Relaxed structures from a DFT study of an N vacancy near the interface of Al2O3 on GaN(0001)

They can include metastable forms and reference structures, such as a clean host or a free molecule. Learned potentials proposed many of the starting structures, and made any amorphous part.

A periodic cell (Al52Ga75H4N74O79, charge -4, net moment 1 μB), relaxed in HSE06:
284
Lattice="11.4785 0 0 -0.4415 11.47 0 -0.3313 -0.3754 23.6772" pbc="T T T"
N 2.518 4.006 0.046
N 7.846 5.492 0.025
N 0.784 10.088 0.017
N 8.729 2.455 0.104
N 10.942 4.782 0.103
N 6.948 8.555 0.142
N 6.525 0.176 0.223
N 0.324 1.693 0.173
N 4.738 6.263 0.16
N 1.673 7.064 0.238
N 3.898 9.365 0.171
N 10.026 7.836 0.282
N 9.14 10.897 0.263
Ga 5.141 1.486 0.668
Ga 2.146 2.198 0.687
Ga 7.34 3.737 0.675
Ga 4.296 4.467 0.741
Ga 2.534 10.629 0.728
Ga 8.285 0.733 0.849
Ga 10.464 3.012 0.766
Ga 1.214 5.24 0.781
Ga 9.564 6.002 0.788
Ga 6.544 6.75 0.77
Ga 3.469 7.575 0.809
Ga 0.328 8.359 0.818
Ga 5.656 9.832 0.823
Ga 10.955 11.344 0.78
Ga 8.669 9.092 0.874
N 5.168 1.457 2.654
N 2.094 2.215 2.655
N 10.48 2.982 2.71
N 7.373 3.74 2.668
N 4.289 4.501 2.696
N 1.209 5.27 2.718
N 9.587 6.021 2.73
N 6.514 6.798 2.721
N 3.424 7.575 2.737
N 0.333 8.343 2.745
N 2.529 10.638 2.683
N 10.932 11.391 2.716
N 8.269 0.704 2.77
N 8.698 9.106 2.789
N 5.635 9.868 2.752
Ga 3.413 0.952 3.341
Ga 5.617 3.231 3.342
Ga 6.488 0.198 3.372
Ga 0.337 1.711 3.356
Ga 8.705 2.498 3.376
Ga 2.531 3.989 3.359
Ga 10.922 4.762 3.378
Ga 7.819 5.51 3.369
Ga 4.745 6.282 3.359
Ga 1.656 7.053 3.375
Ga 10.032 7.811 3.37
Ga 6.937 8.578 3.41
Ga 3.853 9.371 3.364
Ga 0.78 10.131 3.376
Ga 9.162 10.895 3.395
N 6.497 0.2 5.316
N 3.404 0.961 5.294
N 0.328 1.713 5.305
N 8.712 2.487 5.325
N 5.616 3.249 5.299
N 2.523 4.003 5.306
N 10.913 4.764 5.316
N 7.816 5.533 5.316
N 4.738 6.302 5.3
N 1.643 7.059 5.3
N 10.021 7.813 5.299
N 6.941 8.598 5.345
N 3.851 9.378 5.299
N 0.77 10.138 5.299
N 9.163 10.892 5.333
Ga 3.405 7.587 5.948
Ga 0.311 8.345 5.932
Ga 11.374 -0.071 5.986
Ga 8.272 0.694 5.97
Ga 5.163 1.471 5.956
Ga 2.082 2.229 5.985
Ga 10.487 2.983 5.981
Ga 7.379 3.757 5.973
Ga 4.284 4.528 5.955
Ga 1.197 5.285 5.984
Ga 9.587 6.038 5.972
Ga 6.495 6.811 5.98
Ga 8.726 9.099 5.981
Ga 5.612 9.884 5.972
Ga 2.527 10.644 5.966
N 0.273 8.378 7.815
N -0.101 -0.073 7.923
N 8.276 0.687 7.914
N 5.152 1.49 7.897
N 2.071 2.234 7.94
N 10.485 2.965 7.926
N 7.376 3.763 7.92
N 4.274 4.556 7.9
N 1.172 5.28 7.909
N 9.573 6.03 7.907
N 6.497 6.837 7.923
N 3.408 7.614 7.856
N 8.735 9.105 7.915
N 5.62 9.913 7.908
N 2.525 10.653 7.895
Ga 8.712 2.474 8.548
Ga 5.588 3.276 8.535
Ga 4.696 6.367 8.549
Ga 6.963 8.642 8.539
Ga 6.49 0.239 8.554
Ga 3.394 0.948 8.576
Ga 0.316 1.681 8.619
Ga 2.505 4.045 8.573
Ga 10.888 4.767 8.594
Ga 7.815 5.561 8.585
Ga 10.075 7.803 8.592
Ga 3.839 9.373 8.561
Ga 0.773 10.079 8.593
Ga 9.183 10.884 8.581
Ga 1.602 7.139 8.66
N 6.486 0.342 10.497
N 3.379 0.966 10.523
N 8.684 2.454 10.48
N 5.57 3.314 10.47
N 2.516 4.05 10.534
N 10.749 4.654 10.542
N 7.758 5.565 10.545
N 4.684 6.424 10.483
N 10.104 7.736 10.511
N 7.003 8.707 10.474
N 3.941 9.497 10.477
N 0.829 10.016 10.508
N 9.213 10.882 10.53
N 0.306 1.619 10.604
Ga 0.936 7.759 10.988
Ga 5.669 10.013 11.03
Ga 2.073 2.243 11.135
Ga 10.428 2.886 11.144
Ga 7.359 3.747 11.059
Ga 4.295 4.643 11.091
Ga 1.053 5.326 11.104
Ga 6.459 6.924 11.092
Ga 8.856 9.07 11.093
Ga 8.284 0.677 11.171
Ga 5.093 1.567 11.166
Ga 9.55 6.045 11.238
Ga 2.517 10.609 11.171
Ga 3.351 7.774 11.271
Ga -0.47 11.191 11.261
H 8.319 0.639 12.714
O 7.297 3.324 12.884
O 0.991 4.743 12.91
O 4.811 4.809 12.95
O 6.66 7.436 12.874
O 5.412 10.195 12.871
O 4.686 1.973 12.996
O 1.85 2.222 13.001
O 4.155 7.623 13.023
O 9.083 8.971 12.954
O 10.374 2.848 13.119
O 9.039 6.082 13.139
O -0.227 10.704 13.102
O 2.573 10.817 13.079
O 0.129 7.758 13.435
Al 8.227 7.636 13.687
Al 5.458 8.621 13.719
Al 0.557 3.29 13.765
Al 5.615 3.321 13.767
Al 0.828 6.248 13.845
Al 8.712 2.867 13.909
Al 4.115 6.133 13.93
Al 10.66 9.167 14.001
Al 4.141 10.989 13.964
Al 1.149 11.081 14.302
Al 3.008 2.292 14.365
O 2.458 6.136 14.616
O 8.68 1.303 14.798
O -0.287 5.276 14.934
Al 9.406 5.699 14.89
O 6.903 8.563 14.927
O 5.583 0.523 15.022
O 4.18 3.508 15.009
O 4.385 9.489 14.972
O 9.469 7.561 15.149
O 3.158 0.668 15.182
O 0.466 0.752 15.193
O 6.695 2.967 15.24
O 8.952 4.022 15.183
O 1.485 3.037 15.297
O 0.742 9.613 15.276
O 9.456 10.223 15.252
Al 10.2 0.479 15.376
O 4.863 6.544 15.469
Al 7.066 1.174 15.615
O 7.51 5.925 15.788
Al 7.966 9.603 15.95
Al 6.413 7.253 16.176
Al 7.466 4.212 16.319
Al 2.699 6.531 16.324
Al 4.548 0.872 16.508
Al 0.712 2.017 16.61
Al 4.154 9.23 16.649
O 7.243 11.055 16.561
Al 4.342 3.967 16.709
Al -0.012 5.237 16.671
O 10.391 1.555 16.786
O 0.931 6.719 16.781
O 2.75 8.233 16.78
Al 0.988 8.773 16.811
Al 9.535 7.596 16.994
O 9.835 5.854 17.08
O 6.2 1.445 17.234
O 7.947 8.311 17.167
O 3.845 2.362 17.31
O 5.92 4.451 17.416
O 3.184 5.181 17.404
O 5.375 8.138 17.406
O 10.754 8.791 17.436
O 0.191 3.684 17.499
O 4.032 10.791 17.488
O 8.54 3.828 17.791
Al 9.546 2.44 18.007
Al 7.159 0.322 18.075
O 1.539 1.382 18.112
O 1.546 9.748 18.43
O 8.533 1.14 18.715
Al 9.083 5.363 18.737
Al 3.31 2.299 18.985
Al 1.553 -0.094 19.122
O 9.663 7.216 19.135
Al 5.061 7.682 19.079
Al 10.279 9.26 19.091
Al 5.884 4.616 19.219
O -0.619 10.996 19.238
Al 2.912 5.321 19.327
O 5.935 10.772 19.274
O 10.585 2.198 19.444
Al 0.335 3.477 19.355
O 2.163 3.657 19.397
O 4.636 6.006 19.387
O 8.707 10.11 19.383
Al 4.114 10.643 19.375
O 10.709 4.946 19.516
O 1.637 6.628 19.458
O 3.747 8.812 19.462
O 3.399 0.57 19.591
Al 1.933 8.435 19.648
Al 9.896 0.484 19.66
O 4.818 3.244 19.7
O 7.533 5.188 19.716
Al -0.215 6.669 19.875
Al 7.139 9.643 19.854
O 6.492 8.069 19.958
O 0.109 8.502 20.109
O 1.578 -0.318 21.092
O 6.736 2.085 21.339
O 0.531 3.598 21.301
O 3.041 5.141 21.283
O 3.981 10.619 21.327
O 9.331 0.634 21.386
O 3.393 2.262 21.532
O 5.795 4.772 21.515
O 2.038 8.629 21.469
Al 5.235 2.927 21.56
O 8.956 3.846 21.575
O 10.791 6.316 21.601
O 7.245 9.742 21.625
Al 3.144 0.439 21.657
Al 7.593 5.123 21.657
O 8.009 6.909 21.733
O 4.821 7.629 21.737
O 10.017 9.26 21.747
Al 2.235 3.636 21.827
Al 0.47 9.576 21.753
Al 8.345 2.13 21.903
Al 10.607 4.507 21.895
Al 6.622 8.059 21.895
Al 4.466 5.886 21.983
Al 3.659 8.995 21.997
Al 9.614 7.526 22.137
Al 8.761 10.478 22.124
H -0.031 1.307 22.831
H 6.227 -0.23 22.881
H 1.339 6.717 22.897
N 3.077 0.509 23.628
N 5.247 2.865 23.63

A periodic cell (Al104Ga150H8N149O158, charge +3), relaxed in HSE06:
569
Lattice="11.037 11.47 0 -11.92 11.47 0 -0.3313 -0.3754 23.6772" pbc="T T T"
N -3.606 5.505 0.049
N -4.048 16.965 0.045
N 2.54 4.013 0.09
N 0.811 10.092 0.068
N -3.162 13.927 0.112
N 8.308 13.928 0.132
N 2.089 15.477 0.088
N -0.957 16.258 0.147
N 0.365 21.556 0.051
N 0.346 1.695 0.209
N -0.517 4.793 0.157
N 4.755 6.266 0.189
N 6.97 8.549 0.159
N -4.501 8.564 0.153
N -7.558 9.361 0.212
N 3.908 9.357 0.201
N -5.369 11.648 0.248
N 6.106 11.642 0.242
N -0.094 13.164 0.204
N 4.318 17.739 0.173
N 1.688 7.066 0.281
N -1.424 7.842 0.308
N -2.306 10.907 0.27
N 9.169 10.89 0.282
N 1.248 18.535 0.259
N -1.866 19.3 0.279
Ga -6.746 12.96 0.696
Ga 4.731 12.958 0.685
Ga -9.751 13.67 0.711
Ga 1.727 13.667 0.714
Ga -4.553 15.21 0.684
Ga 6.923 15.217 0.686
Ga -0.997 3.012 0.794
Ga 1.235 5.246 0.825
Ga -1.898 6.015 0.823
Ga -4.914 6.761 0.778
Ga 3.485 7.572 0.843
Ga -5.797 9.835 0.84
Ga 5.675 9.827 0.832
Ga -8.921 10.631 0.753
Ga 2.561 10.63 0.764
Ga -0.502 11.346 0.812
Ga -1.436 14.481 0.786
Ga -7.599 15.94 0.768
Ga 3.877 15.945 0.756
Ga 0.793 16.721 0.814
Ga -2.341 17.482 0.81
Ga -5.357 18.219 0.783
Ga 3.045 19.043 0.827
Ga -0.097 19.829 0.84
Ga -0.944 22.813 0.806
Ga 0.349 8.362 0.861
Ga -2.784 9.102 0.887
Ga 8.694 9.084 0.88
Ga -3.61 12.205 0.855
Ga 7.868 12.199 0.858
N 2.106 2.222 2.684
N -0.982 2.991 2.743
N 4.299 4.504 2.729
N -4.951 6.806 2.739
N 6.522 6.8 2.743
N -8.944 10.642 2.716
N 2.537 10.638 2.725
N 10.947 11.394 2.748
N -6.74 12.932 2.681
N 4.74 12.929 2.671
N 1.665 13.687 2.681
N -1.428 14.459 2.732
N -4.532 15.213 2.683
N 6.951 15.218 2.685
N 3.86 15.976 2.715
N 0.778 16.749 2.748
N 1.222 5.28 2.769
N -1.872 6.036 2.773
N 3.429 7.576 2.781
N 0.346 8.348 2.795
N -2.76 9.112 2.813
N 8.715 9.106 2.804
N -5.832 9.871 2.774
N 5.641 9.868 2.769
N -0.533 11.392 2.753
N -3.637 12.178 2.782
N 7.842 12.177 2.784
N -2.32 17.503 2.757
N 2.988 19.047 2.76
N -0.099 19.817 2.772
Ga 2.986 12.425 3.347
Ga -6.288 14.704 3.348
Ga 5.193 14.703 3.332
Ga 0.348 1.715 3.371
Ga 2.541 3.992 3.376
Ga -0.546 4.768 3.403
Ga -3.646 5.518 3.371
Ga 4.757 6.285 3.371
Ga 1.663 7.061 3.414
Ga -1.432 7.824 3.405
Ga -4.527 8.587 3.412
Ga 6.95 8.583 3.407
Ga -7.617 9.374 3.368
Ga 3.865 9.375 3.381
Ga 0.789 10.134 3.41
Ga -2.309 10.903 3.407
Ga 9.172 10.898 3.4
Ga -5.419 11.673 3.372
Ga 6.062 11.67 3.367
Ga -8.498 12.426 3.351
Ga -0.097 13.188 3.362
Ga -3.205 13.97 3.377
Ga 8.277 13.97 3.379
Ga 2.1 15.465 3.358
Ga -0.99 16.24 3.385
Ga -4.089 16.984 3.369
Ga 4.315 17.761 3.357
Ga 1.221 18.532 3.389
Ga -1.874 19.291 3.391
Ga 0.345 21.6 3.402
N 0.329 1.722 5.335
N -2.757 2.495 5.34
N 2.514 4.014 5.342
N -3.647 5.543 5.329
N 4.737 6.308 5.331
N -7.634 9.383 5.319
N 3.846 9.385 5.338
N -5.426 11.679 5.322
N 6.058 11.676 5.317
N -8.523 12.44 5.315
N 2.964 12.432 5.309
N -0.12 13.194 5.321
N -3.211 13.964 5.335
N -6.305 14.723 5.312
N 5.185 14.718 5.292
N 2.077 15.481 5.315
N -1.005 16.249 5.337
N -4.097 17.01 5.324
N 4.298 17.786 5.311
N 1.196 18.537 5.332
N -1.887 19.302 5.339
N 0.32 21.602 5.347
N -0.558 4.777 5.364
N 1.638 7.074 5.375
N -1.439 7.836 5.364
N -4.53 8.614 5.361
N 6.943 8.61 5.354
N 0.76 10.14 5.358
N -2.321 10.906 5.36
N 9.16 10.903 5.35
Ga 4.285 4.522 5.948
Ga -4.973 6.82 5.949
Ga 3.42 7.595 5.943
Ga 4.73 12.944 5.941
Ga 3.853 15.992 5.91
Ga 2.96 19.064 5.933
Ga -0.114 -0.059 5.988
Ga 2.079 2.235 5.993
Ga -0.993 2.988 5.991
Ga 1.198 5.285 5.997
Ga -1.889 6.05 5.982
Ga 6.509 6.821 5.958
Ga 0.315 8.365 5.989
Ga -2.757 9.12 5.987
Ga 8.72 9.116 5.976
Ga -5.872 9.897 5.951
Ga 5.619 9.9 5.958
Ga -8.956 10.657 5.964
Ga 2.521 10.66 5.975
Ga -0.559 11.422 5.986
Ga -3.663 12.178 5.968
Ga 7.824 12.175 5.963
Ga -6.759 12.942 5.951
Ga 1.641 13.702 5.958
Ga -1.443 14.468 5.966
Ga -4.543 15.234 5.959
Ga 6.942 15.232 5.953
Ga 0.755 16.759 5.972
Ga -2.335 17.522 5.965
Ga -0.125 19.813 5.971
N -0.119 -0.06 7.947
N -4.101 3.774 7.908
N 4.258 4.542 7.908
N -1.897 6.059 7.949
N -4.979 6.846 7.902
N 6.496 6.849 7.911
N -8.105 7.608 7.88
N 3.4 7.612 7.907
N 8.719 9.122 7.932
N -5.889 9.916 7.901
N 5.6 9.923 7.91
N -8.977 10.671 7.914
N 2.49 10.668 7.937
N -0.566 11.43 7.948
N -3.677 12.171 7.93
N 7.811 12.173 7.921
N -6.784 12.952 7.901
N 4.709 12.955 7.89
N 1.62 13.71 7.92
N -1.455 14.472 7.927
N -4.556 15.244 7.915
N 3.84 16.007 7.852
N 0.729 16.767 7.942
N -2.357 17.53 7.92
N -0.142 19.81 7.919
N 2.057 2.266 7.971
N -0.992 2.992 7.962
N 1.171 5.32 7.999
N 0.308 8.383 7.973
N -2.743 9.126 7.956
Ga -6.774 6.33 8.448
Ga -2.78 2.484 8.536
Ga -3.675 5.559 8.546
Ga 4.731 6.328 8.492
Ga 1.645 7.121 8.477
Ga -4.552 8.657 8.495
Ga 6.935 8.654 8.523
Ga -7.658 9.387 8.523
Ga 3.838 9.407 8.517
Ga 2.957 12.453 8.549
Ga -3.226 13.959 8.533
Ga -6.332 14.728 8.512
Ga 5.154 14.737 8.499
Ga 2.089 15.499 8.505
Ga 0.31 1.696 8.63
Ga 2.513 4.046 8.597
Ga -0.611 4.777 8.613
Ga -1.442 7.823 8.598
Ga -10.725 10.108 8.565
Ga 0.735 10.169 8.62
Ga -2.327 10.931 8.574
Ga 9.148 10.91 8.572
Ga -5.463 11.699 8.563
Ga 6.034 11.711 8.567
Ga -8.539 12.444 8.572
Ga -0.139 13.208 8.582
Ga -1.058 16.263 8.569
Ga -4.116 17.033 8.555
Ga 1.182 18.561 8.56
Ga -1.893 19.297 8.584
N -6.796 6.35 10.368
N 4.707 6.352 10.425
N -4.547 8.708 10.435
N -6.355 14.742 10.447
N 5.137 14.758 10.438
N -2.79 2.496 10.47
N -3.716 5.58 10.522
O 1.662 7.197 10.494
N 6.917 8.708 10.465
N -7.679 9.386 10.464
N 3.804 9.418 10.458
N -10.713 10.039 10.505
N 9.144 10.916 10.529
N -5.514 11.743 10.525
N 5.988 11.768 10.531
N -8.588 12.462 10.532
N 2.929 12.457 10.509
N -3.231 13.957 10.473
N 2.11 15.507 10.456
N -4.165 17.04 10.524
N 1.178 18.534 10.543
N -1.903 19.272 10.544
N 0.301 1.651 10.636
N 2.493 4.125 10.612
N -0.648 4.779 10.614
N -1.418 7.792 10.592
N 0.714 10.166 10.629
N -2.31 10.941 10.55
N -0.152 13.216 10.569
N -1.102 16.271 10.554
Ga -4.139 3.753 11.038
Ga -5.077 6.899 10.95
Ga -2.77 9.153 11.022
Ga -4.581 15.221 11.038
Ga 3.874 16.065 11.046
Ga 0.729 16.727 10.997
Ga 4.341 4.585 11.094
Ga 6.458 6.907 11.057
Ga -8.081 7.603 11.081
Ga 3.513 7.667 11.111
Ga 8.709 9.136 11.096
Ga -5.93 9.946 11.097
Ga 5.58 9.979 11.105
Ga -8.994 10.642 11.133
Ga 2.522 10.685 11.123
Ga 1.639 13.752 11.107
Ga -1.509 14.475 11.138
Ga 2.052 2.281 11.192
Ga -1.057 2.929 11.16
Ga 1.105 5.351 11.164
Ga -3.726 12.191 11.17
Ga 7.791 12.19 11.181
Ga -6.855 13.015 11.182
Ga 4.649 13.042 11.185
Ga -1.004 22.717 11.23
Ga -1.999 6.05 11.286
Ga 0.254 8.404 11.325
Ga -0.606 11.485 11.286
Ga -2.437 17.541 11.267
Ga -0.155 19.757 11.266
O 0.739 6.222 12.719
O -5.234 7.397 12.722
H -3.702 12.074 12.704
H 7.805 12.172 12.731
O 6.451 7.386 12.841
O -4.614 14.79 12.841
O 0.658 16.472 12.834
O -7.839 7.45 12.915
O 3.825 7.537 12.906
O -2.653 8.911 12.887
O -6.33 9.985 12.9
O 5.204 10.059 12.904
O 1.446 13.951 12.929
O 6.811 14.847 12.863
O -7.036 16.223 12.913
O 4.281 16.256 12.886
O -2.965 20.379 12.924
O -0.723 21.874 12.93
O 1.887 2.583 13.048
O -1.183 2.806 13.041
O -9.018 10.84 13.004
O 2.483 10.752 13.009
O -7.268 13.446 12.99
O 4.215 13.469 13.008
O -1.526 14.46 13.081
O -2.96 17.607 13.138
O -2.678 6.202 13.161
O 0.157 8.96 13.16
O -0.268 19.256 13.177
O -0.499 11.546 13.425
Al -3.72 7.652 13.461
Al -3.909 19.102 13.645
Al 0.127 14.973 13.733
Al 4.236 6.089 13.844
Al -6.467 8.374 13.785
Al 5.226 8.488 13.848
Al 0.951 10.48 13.838
Al -6.26 14.74 13.768
Al 5.151 14.829 13.759
Al -2.811 2.88 13.863
Al -3.226 14.371 13.908
Al 3.486 17.466 13.938
Al 0.381 17.804 13.943
Al -7.473 10.937 14.034
Al -1.458 20.548 14.031
Al 0.4 2.686 14.081
Al -1.341 8.909 14.093
Al -10.473 11.021 14.091
Al 4.026 10.99 14.06
Al 1.048 5.771 14.325
Al 2.615 13.759 14.281
O 0.2 0.908 14.434
Al -8.82 13.713 14.389
O 0.02 4.393 14.729
O 2.75 5.779 14.713
O -3.199 12.743 14.697
O -4.541 8.533 14.827
O 1.92 17.612 14.838
Al -2.41 5.806 14.93
O 6.952 8.638 14.853
Al -1.646 11.871 14.877
O 8.253 12.851 14.859
O -0.722 16.693 14.86
Al -2.592 17.227 14.9
O -6.475 6.856 15.028
O -7.34 9.415 15.017
O 4.149 9.447 15.008
O -6.328 11.926 14.974
O 5.234 11.864 15.01
O 3.688 15.133 14.987
O -2.543 4.075 15.104
O 5.077 6.95 15.089
O -1.688 7.5 15.124
O -8.72 12.034 15.121
O 2.885 12.226 15.138
O -7.629 14.905 15.053
O -2.252 19.089 15.13
O -2.052 10.158 15.158
O 9.46 10.245 15.173
O 0.99 14.319 15.224
O -5.103 14.382 15.168
O 6.219 14.422 15.218
O -2.902 15.502 15.173
Al 9.741 11.964 15.285
O 0.237 21.227 15.285
O 1.659 2.645 15.509
O 0.859 10.129 15.503
Al -4.83 12.575 15.544
Al 6.637 12.612 15.621
O -4.421 17.393 15.63
O -4.04 5.902 15.748
Al -3.544 9.57 15.917
Al 7.999 9.62 15.927
O 0.82 6.279 16.111
Al -5.069 7.293 16.105
Al 6.521 7.337 16.142
Al -4.037 4.145 16.33
Al -4.408 15.648 16.292
Al -0.179 4.856 16.448
Al 2.571 6.408 16.389
O -1.132 12.787 16.352
O -4.284 10.994 16.47
Al -7.323 12.279 16.519
Al 4.149 12.306 16.497
O 7.316 11.062 16.57
Al -0.673 16.545 16.648
Al 1.916 17.942 16.578
Al -7.452 9.148 16.718
Al 4.049 9.136 16.697
Al 0.457 13.548 16.713
Al 3.903 15.422 16.73
O -0.815 1.391 16.757
O 2.541 8.135 16.821
Al -7.555 15.33 16.765
Al 0.887 2.051 16.942
O -1.645 5.749 16.861
O -8.951 8.209 16.871
Al 1.07 9.247 16.934
Al 0.528 20.655 16.918
O -3.443 8.222 17.034
O -2.257 17.283 16.983
O 0.261 17.908 17.031
Al -1.8 7.535 17.068
Al -2.283 19.075 17.084
O -3.943 19.727 17.072
O -5.679 12.894 17.173
O 5.774 12.89 17.229
O -6.163 8.033 17.349
O 3.417 13.825 17.299
O 3.233 5.148 17.419
O 5.324 8.045 17.367
O -0.583 8.782 17.434
O -8.065 13.744 17.37
O -0.434 14.976 17.421
O -5.958 15.908 17.37
O 5.496 15.922 17.406
O 2.797 16.673 17.431
O -7.428 10.745 17.503
O 4.005 10.74 17.486
O -1.146 20.4 17.455
O 0.141 3.574 17.568
O -2.853 3.73 17.706
Al -2.096 13.812 17.704
O -3.287 15.143 17.704
Al -1.784 2.355 17.949
Al -4.685 11.785 18
Al 6.76 11.786 18.08
O 1.187 12.861 18.16
O -3.158 12.499 18.377
O -10.303 12.864 18.377
O -9.885 9.867 18.507
O 1.619 9.851 18.542
O 8.181 12.582 18.642
Al -2.372 5.254 18.699
Al -2.837 16.684 18.678
O -1.767 7.084 18.921
Al 2.909 13.779 18.999
O -2.172 18.72 19.008
Al -6.38 7.662 19.082
Al 5.088 7.658 19.083
Al -1.101 9.344 19.074
Al -8.561 13.745 19.085
Al -6.007 16.079 19.197
Al 5.467 16.08 19.236
Al -1.625 20.735 19.168
O 1.635 6.609 19.34
O -2.707 10.067 19.348
O -5.454 10.813 19.252
O 5.944 10.782 19.272
O -0.552 11.035 19.252
Al 1.175 11.45 19.263
O -1.269 13.619 19.332
O 1.702 15.136 19.342
O 2.174 3.666 19.421
Al 2.946 5.305 19.37
O -6.799 5.995 19.424
O 4.667 5.985 19.391
O -7.688 8.816 19.419
O 3.751 8.776 19.428
O 8.71 10.105 19.391
Al -7.281 10.644 19.409
Al 4.122 10.627 19.383
Al -10.336 11.388 19.35
Al -0.111 14.94 19.424
O -1.161 16.417 19.372
Al 2.517 16.773 19.392
O -1.029 22.456 19.381
O -0.852 2.159 19.466
Al 0.349 3.46 19.49
O -0.755 4.904 19.489
O 1.286 18.105 19.485
Al -1.995 11.971 19.608
O 3 12.059 19.642
O -3.899 5.126 19.686
Al 1.944 8.405 19.664
Al 9.459 11.937 19.705
O -8.416 12.026 19.7
O -7.075 14.73 19.703
O 4.374 14.729 19.704
O -4.347 16.602 19.673
Al 1.546 19.906 19.668
Al -0.218 6.627 19.83
Al -0.6 18.125 19.787
O -4.946 8.089 19.928
Al -4.284 9.659 19.86
Al 7.14 9.662 19.887
O 6.512 8.077 19.95
O 0.104 8.454 20.063
O -0.273 19.954 20.103
O -10.276 11.161 21.199
O 1.159 11.174 21.161
O 3.049 5.168 21.306
O 3.983 10.586 21.339
O -2.588 12.112 21.326
O -5.153 13.577 21.338
O 0.093 15.079 21.312
O 2.635 16.577 21.309
O 0.546 3.613 21.36
O -7.407 10.588 21.376
O 8.881 12.097 21.412
O 6.308 13.56 21.352
O -9.391 8.641 21.485
O 2.031 8.611 21.475
O 5.393 16.242 21.522
O -6.095 16.255 21.535
O -1.132 17.756 21.527
O -2.494 3.843 21.608
O -0.695 6.31 21.568
O -4.171 9.738 21.623
O 2.966 13.742 21.566
O -8.491 13.759 21.554
Al -6.648 14.418 21.583
Al 4.813 14.406 21.585
O -2.922 15.32 21.579
Al -3.849 5.119 21.665
O -3.431 6.912 21.718
O -6.615 7.628 21.74
O 4.837 7.63 21.747
O 7.263 9.735 21.651
Al -8.678 11.906 21.707
Al 2.75 11.913 21.706
Al -4.297 16.586 21.663
O -3.889 18.37 21.718
O -1.87 20.715 21.735
O -1.4 9.27 21.766
Al 0.497 9.587 21.814
Al 0.071 21.031 21.794
Al 2.264 3.653 21.877
Al -4.818 8.066 21.896
Al 6.643 8.052 21.905
Al -3.55 13.608 21.909
Al 7.912 13.598 21.929
Al 1.807 15.101 21.884
Al -0.864 4.516 21.962
Al 4.491 5.892 22.01
Al -7.775 8.985 22.044
Al 3.662 8.976 22.027
Al -1.295 15.987 21.961
Al 4.06 17.355 21.992
Al -2.671 10.494 22.125
Al 8.785 10.463 22.142
Al -2.276 18.975 22.127
Al -1.833 7.532 22.164
H -0.01 1.305 22.868
H 1.355 6.718 22.94
H -5.679 11.239 22.906
H 5.811 11.234 22.901
H -0.445 12.77 22.863
H 0.918 18.187 22.919
N -8.804 11.987 23.67
N 2.664 11.981 23.669
N -6.646 14.34 23.66
N 4.828 14.341 23.658
